Tetragonal RbCuMnN2 from first principles

RbCuMnN2 was built from RbCuVN2 (P-4m2; itself a randomly generated crystal) by replacing V by Mn.

Method
PBE: plane-wave DFT (VASP), gave the structure
MACE-MPA-0: machine-learned potential, relaxed for itself

Computing times, on virtual CPUs of a shared server
Method | k-points | One run
PBE (VASP) | 11×11×6 | 4.4 min on 2 CPUs
MACE-MPA-0 | n/a | under 1 s on 1 CPU
One run is the wall time to compute the 5-atom cell from scratch, at fixed geometry with those k-points, plus any analysis of its bands, orbitals and charges, which differs between methods.

A machine-learned potential finds that this structure, once disturbed, distorts and gains at least 31 meV per atom. The density of states is a broadened average over interpolated bands, and can be 20% or more from the value at the Fermi level itself. The formation energy's elemental references include antiferromagnetic fcc Mn. Bulk RbCuMnN2 was computed with parallel spins. At its relaxed geometry under PBE, the lower of two antiparallel starts ends within 15 meV per magnetic atom, so the true order is left open.

Structure
The crystal is tetragonal, P-4m2 (No. 115), with a = 3.617 Å, c = 6.396 Å. Its sites are N 2g (1/2, 0, 0.367); Mn 1c (1/2, 1/2, 1/2); Cu 1d (0, 0, 1/2); Rb 1a (0, 0, 0).

Properties
Formation energy (eV/atom): PBE gives 0.102, MACE-MPA-0 gives 0.020
Spin moment per atom (μB): PBE gives 0.60
Volume per atom (Å³): PBE gives 16.73, MACE-MPA-0 gives 16.59
Density of states at E_F (states/eV per atom): PBE gives 0.40

It has no band gap in PBE, and the states at the Fermi level are mainly Mn d, N p and Cu d. Local-orbital vdW-DF-cx in the program SIESTA disagrees on the formation energy, giving −0.150 eV/atom.

Stability
At 0 K, MACE-MPA-0 finds it unstable against strain. In PBE it is unstable against its elements.